Relaxed structures from a DFT study of these cases:
- a regular Si-Si bond with added 2 H near the interface of SiO2 on Si(001)
- a regular Si-Si bond near the interface of SiO2 on Si(001)

They can include metastable forms and reference structures, such as a clean host or a free molecule. Learned potentials proposed many of the starting structures, and made any amorphous part.

A periodic cell (H8O86Si166, charge +1, net moment 1 μB), relaxed in HSE06:
260
Lattice="12.1738 0 0 0 12.1738 0 -0.3008 0.1299 29.8115" pbc="T T T"
O 1.053 8.35 0.042
Si 9.382 11.267 0.124
O 3.833 1.374 0.206
Si 2.283 0.927 0.546
Si 2.546 8.991 0.455
O 10.405 10.062 0.463
Si 4.199 5.481 0.571
Si 7.142 10.607 0.645
Si 5.3 1.924 0.703
Si 11.941 3.89 0.748
Si 11.853 7.721 0.704
Si 9.613 3.256 0.919
Si 8.136 6.843 0.964
O 9.941 0.277 1.055
Si 2.358 11.008 1.717
Si 3.525 7.332 1.847
Si 6.133 0.101 1.95
Si 10.906 9.458 1.926
Si 1.149 2.429 1.972
Si 4.806 3.754 2.037
Si 12.103 5.849 1.994
Si 7.259 8.687 2.003
Si 8.501 4.911 2.106
Si 9.702 1.379 2.251
Si 5.362 7.985 3.233
Si 0.536 10.426 3.172
Si 4.203 11.575 3.175
Si 2.945 3.143 3.334
Si 1.765 6.663 3.28
Si 6.63 4.316 3.384
Si 9.08 9.154 3.401
Si 7.83 0.703 3.454
Si 11.618 1.785 3.476
Si 10.303 5.527 3.459
Si 3.572 1.231 4.586
Si 1.132 8.564 4.563
Si 4.784 9.795 4.622
Si 2.38 4.925 4.731
Si 6.019 6.188 4.657
Si 8.479 11.008 4.73
Si -0.023 12.112 4.745
Si 7.219 2.516 4.774
Si 10.937 3.665 4.75
Si 9.68 7.353 4.778
Si 1.807 0.614 6.035
Si 5.361 1.852 6.027
Si 4.219 5.541 6.043
Si 11.54 7.983 6.045
Si 2.956 9.162 5.974
Si 6.614 10.373 6.023
Si 9.08 3.088 6.084
Si 0.566 4.308 6.089
Si 7.826 6.745 6.072
Si 10.296 11.587 6.09
Si 6.004 0.031 7.382
Si 9.685 1.256 7.42
Si 1.174 2.454 7.395
Si 4.795 3.688 7.387
Si 8.449 4.913 7.423
Si -0.052 6.145 7.41
Si 3.584 7.362 7.384
Si 7.223 8.567 7.42
Si 10.895 9.767 7.441
Si 2.382 10.968 7.388
Si 7.837 0.645 8.742
Si 11.512 1.876 8.759
Si 2.984 3.083 8.755
Si 6.616 4.283 8.762
Si 10.288 5.53 8.759
Si 1.773 6.737 8.758
Si 5.404 7.946 8.773
Si 9.056 9.152 8.784
Si 0.552 10.402 8.767
Si 4.192 11.583 8.753
Si -0.063 0.062 10.12
Si 3.58 1.25 10.101
Si 7.243 2.466 10.117
Si 10.912 3.706 10.12
Si 2.387 4.906 10.117
Si 5.999 6.1 10.136
Si 9.648 7.311 10.142
Si 1.138 8.557 10.101
Si 4.8 9.774 10.118
Si 8.445 11.005 10.107
Si 2.963 9.145 11.444
Si 1.757 0.67 11.482
Si 5.406 1.852 11.453
Si 9.071 3.11 11.469
Si 0.582 4.287 11.478
Si 4.182 5.501 11.523
Si 7.824 6.683 11.511
Si 11.49 7.933 11.459
Si 6.62 10.404 11.466
Si 10.27 11.632 11.456
Si 6.006 0.056 12.832
Si 9.685 1.302 12.82
Si -0.026 6.111 12.812
Si 7.194 8.554 12.786
Si 10.839 9.772 12.766
Si 2.34 10.968 12.764
Si 1.196 2.491 12.892
Si 4.814 3.643 12.851
Si 8.449 4.868 12.92
Si 3.541 7.353 12.852
Si 8.995 9.207 14.113
Si 0.509 10.327 14.082
Si 4.145 11.56 14.126
Si 7.835 0.754 14.164
Si 11.502 1.904 14.203
Si 10.36 5.518 14.182
Si 1.746 6.702 14.248
Si 5.38 7.984 14.163
Si 3.058 3.017 14.287
Si 6.582 4.229 14.283
Si 9.72 7.41 15.427
Si 8.374 11.071 15.435
Si -0.095 12.153 15.407
Si 5.977 6.169 15.49
Si 4.774 9.789 15.539
Si 3.591 1.102 15.623
Si 10.923 3.712 15.623
Si 2.507 4.897 15.599
Si 1.06 8.551 15.552
Si 7.149 2.395 15.751
Si 7.944 6.6 16.648
Si 10.288 11.44 16.713
Si 1.775 0.1 16.8
Si 2.838 9.356 16.819
Si 6.439 10.929 16.766
Si 8.891 3.563 16.88
Si 0.68 4.317 16.913
Si 11.257 8.468 16.87
Si 5.534 1.043 16.996
Si 4.308 5.572 17.015
O 8.301 5.074 17.116
O 10.745 9.961 17.241
O 2.331 10.824 17.318
O 0.383 5.771 17.581
H 4.797 4.346 17.711
H 10.049 0.151 17.884
O 7.84 7.629 17.911
O 1.251 0.762 18.192
O 1.04 3.346 18.175
O 3.08 8.42 18.157
O 6.867 10.154 18.162
O 9.232 3.12 18.422
O 11.35 7.846 18.377
Si 4.143 7.293 18.66
Si 11.707 6.348 18.819
Si 7.018 8.678 18.81
Si 1.569 2.089 19.035
O 10.367 5.483 18.997
O 5.535 8.064 18.979
Si 4.592 1.337 19.202
O 3.179 2.175 19.235
Si 9.661 4.164 19.59
O 4.321 12.021 19.827
O 0.429 6.334 20.144
O 3.708 6.71 20.144
O 5.598 2.138 20.19
O 7.817 8.837 20.205
O 0.761 1.986 20.437
O 8.393 4.653 20.436
O 10.74 3.429 20.506
H 2.138 10.983 20.615
O 6.057 5.725 20.797
O 10.565 0.887 21.14
O 7.964 1.454 21.073
H 2.39 8.001 21.076
Si 3.459 11.4 21.075
Si 11.517 2.206 21.176
O 8.712 11.147 21.165
Si 4.697 6.356 21.398
Si 6.525 2.032 21.505
Si 7.254 4.923 21.517
Si 8.114 9.696 21.537
Si 0.541 6.949 21.622
Si 9.089 0.454 21.654
O 1.688 8.073 21.728
O 4.218 10.134 21.742
O 11.307 7.612 22.035
O 6.717 3.518 22.111
O 3.319 0.382 22.206
O 5.043 7.703 22.207
O 4.037 5.248 22.372
O 6.729 9.798 22.354
O 9.196 9.015 22.507
O 5.826 1.107 22.646
O 0.815 5.687 22.6
Si 5.237 9.252 22.611
O 11.756 2.655 22.716
O 7.745 5.829 22.77
Si 4.304 1.156 23.215
O 3.851 2.702 23.227
Si 10.378 8.197 23.194
O 9.007 0.587 23.27
O 9.903 4.53 23.251
Si 3.864 4.249 23.628
Si 10.993 3.507 23.856
Si 8.909 5.641 23.868
Si 1.063 5.346 24.143
O 9.722 7.013 24.091
O 11.287 9.083 24.216
O 4.985 9.371 24.218
O 2.456 4.585 24.336
O 11.261 0.179 24.453
Si 9.841 0.934 24.594
O 4.218 0.446 24.678
O -0.101 4.365 24.7
O 10.151 2.504 24.798
O 4.995 4.481 24.779
O 1.669 11.969 24.937
O 1.082 6.734 24.973
O 4.779 7.005 25.243
O 8.309 5.178 25.294
Si 5.408 8.473 25.492
Si 0.197 12.107 25.582
O 7.032 8.457 25.678
Si 3.054 12.26 25.739
Si 11.146 9.356 25.799
O 9.05 0.44 25.892
Si 4.884 5.57 25.963
O 9.564 9.399 26.074
O -0.248 10.691 26.276
Si 1.091 7.366 26.446
O 0.261 1.224 26.582
O 2.211 8.513 26.561
Si 8.057 9.272 26.628
O 2.858 1.365 26.718
O 11.802 8.106 26.683
O 3.269 10.988 26.706
Si 7.735 5.081 26.782
O 7.461 10.755 26.834
O 3.648 5.212 26.936
O 6.221 5.67 26.887
O 4.784 8.975 26.899
O 7.525 3.556 27.229
Si 8.284 12.105 27.192
Si 3.299 9.485 27.274
Si 1.498 1.869 27.44
O 1.613 3.496 27.506
O 1.274 6.157 27.511
O 7.277 1.04 27.768
Si 2.315 4.93 27.814
O 8.728 5.915 27.782
O 8.232 8.504 28.047
H 11.08 7.745 28.144
Si 7.311 2.509 28.434
O 9.331 11.747 28.37
H 5.459 5.799 28.698
Si 8.846 7.203 28.771
O 1.267 1.206 28.898
O 3.039 9.428 28.866
O 10.577 7.53 28.986
H -0.166 4.263 29.144
H 6.054 10.47 29.226
O 5.912 2.62 29.254
O 8.579 2.772 29.387
O 2.737 5.008 29.374
O 5.153 6.211 29.514

A periodic cell (H8O86Si166), relaxed in HSE06:
260
Lattice="12.1738 0 0 0 12.1738 0 -0.3008 0.1299 29.8115" pbc="T T T"
O 1.061 8.306 0.018
Si 9.391 11.24 0.147
O 3.796 1.355 0.239
O 5.818 6.06 0.189
Si 2.534 8.959 0.414
Si 2.24 0.915 0.549
O 10.404 10.026 0.452
Si 11.838 7.616 0.613
Si 5.275 1.888 0.707
Si 4.352 5.529 0.711
Si 7.28 6.632 0.726
Si 7.128 10.563 0.657
Si 11.887 3.887 0.76
Si 9.529 3.254 0.874
O 9.927 0.23 1.116
Si 2.319 10.975 1.69
Si 6.103 0.066 1.946
Si 3.487 7.348 1.895
Si 10.907 9.358 1.879
Si 1.093 2.414 1.969
Si 8.384 4.969 1.985
Si 12.105 5.839 2.025
Si 7.155 8.6 1.99
Si 4.782 3.7 2.083
Si 9.649 1.389 2.241
Si 0.492 10.384 3.147
Si 4.159 11.552 3.163
Si 2.892 3.114 3.34
Si 1.739 6.637 3.314
Si 5.294 8.012 3.299
Si 9.039 9.067 3.326
Si 6.624 4.284 3.391
Si 10.208 5.551 3.372
Si 7.79 0.683 3.451
Si 11.56 1.784 3.473
Si 3.525 1.203 4.582
Si 1.095 8.548 4.569
Si 10.853 3.687 4.695
Si 2.356 4.901 4.745
Si 5.978 6.164 4.655
Si 4.718 9.808 4.665
Si 8.436 10.944 4.665
Si 12.102 12.085 4.713
Si 7.184 2.487 4.786
Si 9.631 7.328 4.768
Si 1.752 0.589 6.02
Si 5.316 1.831 6.025
Si 11.495 7.962 6.034
Si 2.899 9.152 5.997
Si 6.585 10.361 6.015
Si 10.244 11.545 6.049
Si 9.045 3.07 6.079
Si 0.498 4.303 6.053
Si 4.191 5.515 6.055
Si 7.783 6.725 6.069
Si 9.651 1.223 7.393
Si 1.118 2.443 7.363
Si 4.761 3.665 7.393
Si 8.413 4.895 7.42
Si 12.083 6.129 7.4
Si 3.549 7.344 7.386
Si 7.186 8.552 7.413
Si 10.854 9.748 7.427
Si 2.33 10.96 7.398
Si 5.975 12.19 7.378
Si 7.808 0.633 8.733
Si 11.473 1.85 8.742
Si 2.933 3.067 8.736
Si 4.157 11.569 8.746
Si 6.585 4.264 8.763
Si 10.253 5.515 8.754
Si 1.735 6.718 8.754
Si 5.37 7.932 8.771
Si 9.02 9.137 8.778
Si 0.504 10.386 8.767
Si -0.097 0.049 10.118
Si 3.544 1.24 10.09
Si 7.22 2.451 10.114
Si 10.881 3.685 10.106
Si 2.354 4.888 10.11
Si 5.97 6.086 10.132
Si 9.619 7.298 10.138
Si 1.104 8.541 10.095
Si 4.768 9.762 10.115
Si 8.416 10.992 10.1
Si 5.376 1.84 11.441
Si 2.93 9.133 11.439
Si 1.727 0.656 11.478
Si 9.047 3.096 11.466
Si 0.55 4.268 11.471
Si 4.152 5.486 11.515
Si 7.797 6.67 11.508
Si 11.461 7.918 11.459
Si 6.592 10.393 11.46
Si 10.239 11.621 11.455
Si 9.664 1.291 12.819
Si 4.793 3.631 12.844
Si -0.049 6.093 12.807
Si 3.515 7.341 12.845
Si 7.172 8.544 12.781
Si 10.819 9.763 12.765
Si 2.314 10.957 12.762
Si 5.981 12.221 12.825
Si 1.17 2.477 12.891
Si 8.429 4.857 12.917
Si 8.975 9.194 14.109
Si 0.488 10.32 14.087
Si 4.123 11.551 14.12
Si 7.813 0.748 14.158
Si 11.479 1.891 14.209
Si 10.341 5.5 14.182
Si 1.724 6.69 14.242
Si 5.356 7.975 14.154
Si 3.038 3.005 14.28
Si 6.561 4.219 14.277
Si 9.712 7.399 15.422
Si 8.358 11.063 15.425
Si -0.11 12.145 15.421
Si 5.963 6.163 15.48
Si 4.757 9.783 15.532
Si 3.577 1.094 15.62
Si 10.906 3.699 15.633
Si 2.498 4.888 15.591
Si 1.046 8.54 15.552
Si 7.134 2.39 15.748
Si 7.932 6.598 16.634
Si 10.268 11.423 16.716
Si 1.769 0.096 16.809
Si 2.826 9.348 16.816
Si 6.424 10.93 16.755
Si 8.871 3.56 16.891
Si 0.676 4.305 16.908
Si 11.246 8.452 16.875
Si 5.521 1.042 16.994
Si 4.298 5.569 17.01
O 8.278 5.072 17.111
O 10.721 9.942 17.243
O 2.315 10.814 17.318
O 0.38 5.765 17.562
H 4.789 4.341 17.702
H 10.022 0.128 17.889
O 7.838 7.638 17.887
O 6.86 10.162 18.15
O 1.275 0.765 18.208
O 1.049 3.343 18.174
O 3.08 8.414 18.153
O 9.193 3.126 18.438
O 11.356 7.832 18.382
Si 4.151 7.294 18.655
Si 11.714 6.33 18.816
Si 7.025 8.687 18.796
Si 1.591 2.098 19.045
O 10.37 5.467 18.976
O 5.544 8.068 18.962
Si 4.607 1.347 19.212
O 3.201 2.198 19.241
Si 9.664 4.161 19.601
O 4.316 12.037 19.834
O 0.448 6.283 20.131
O 3.735 6.713 20.139
O 5.642 2.126 20.188
O 7.844 8.853 20.174
O 0.791 1.996 20.45
O 10.759 3.412 20.479
O 8.429 4.676 20.477
H 2.141 11.028 20.671
O 6.098 5.751 20.823
O 8.026 1.491 21.087
H 2.39 7.977 21.067
O 8.722 11.171 21.143
Si 3.482 11.414 21.103
O 10.607 0.883 21.163
Si 11.543 2.214 21.188
Si 4.72 6.368 21.402
Si 6.571 2.039 21.508
Si 8.146 9.708 21.511
Si 7.285 4.943 21.557
Si 0.549 6.905 21.612
Si 9.125 0.459 21.671
O 1.671 8.057 21.698
O 4.247 10.127 21.711
O 11.295 7.54 21.993
O 6.734 3.528 22.113
O 5.051 7.715 22.214
O 3.391 0.371 22.26
O 4.035 5.253 22.343
O 6.761 9.794 22.323
O 9.25 9.034 22.453
O 5.902 1.088 22.642
O 0.849 5.662 22.602
Si 5.265 9.265 22.604
O 11.773 2.692 22.715
O 7.765 5.829 22.826
Si 4.392 1.159 23.244
O 3.961 2.707 23.205
O 9.97 4.603 23.238
Si 10.429 8.216 23.157
O 9.04 0.557 23.287
Si 3.915 4.253 23.609
Si 11.011 3.541 23.861
Si 8.96 5.674 23.906
Si 1.119 5.319 24.147
O 9.74 7.076 24.094
O 11.419 9.129 24.072
O 5.026 9.432 24.202
O 2.484 4.5 24.3
O 11.343 0.326 24.419
Si 9.87 0.963 24.604
O 4.33 0.496 24.728
O -0.066 4.365 24.717
O 5.062 4.552 24.714
O 10.109 2.553 24.767
O 1.782 12.116 24.912
O 1.211 6.7 24.965
O 4.894 7.079 25.228
O 8.434 5.153 25.338
Si 5.521 8.546 25.469
O 7.149 8.536 25.535
Si 0.297 12.255 25.533
Si 11.32 9.46 25.662
Si 3.145 0.147 25.776
O 9.117 0.435 25.914
Si 4.991 5.63 25.92
O 9.717 9.552 25.853
O -0.131 10.82 26.167
Si 1.231 7.42 26.406
O 0.364 1.371 26.538
O -0.131 8.291 26.527
O 2.438 8.486 26.481
Si 8.272 9.217 26.489
O 3.316 11.02 26.714
O 2.954 1.411 26.779
Si 7.762 4.951 26.796
O 3.715 5.27 26.827
O 6.325 5.679 26.816
H 10.487 6.713 26.75
O 4.939 9.073 26.89
O 7.636 10.642 26.917
O 7.414 3.414 27.128
Si 8.363 12.055 27.216
Si 3.418 9.505 27.26
Si 1.587 1.956 27.466
O 1.39 6.235 27.518
O 1.756 3.575 27.602
O 8.62 8.2 27.69
O 7.27 0.931 27.761
Si 2.465 5.035 27.811
O 8.733 5.568 27.942
Si 9.641 6.939 27.905
Si 7.261 2.42 28.389
O 9.402 11.8 28.423
O 3.086 9.393 28.846
O 1.264 1.244 28.887
O 5.874 2.527 29.232
H -0.167 4.271 29.171
O 10.527 7.239 29.228
H 6.055 10.462 29.221
O 8.528 2.735 29.337
O 3.041 5.186 29.316
H 7.693 7.136 29.331
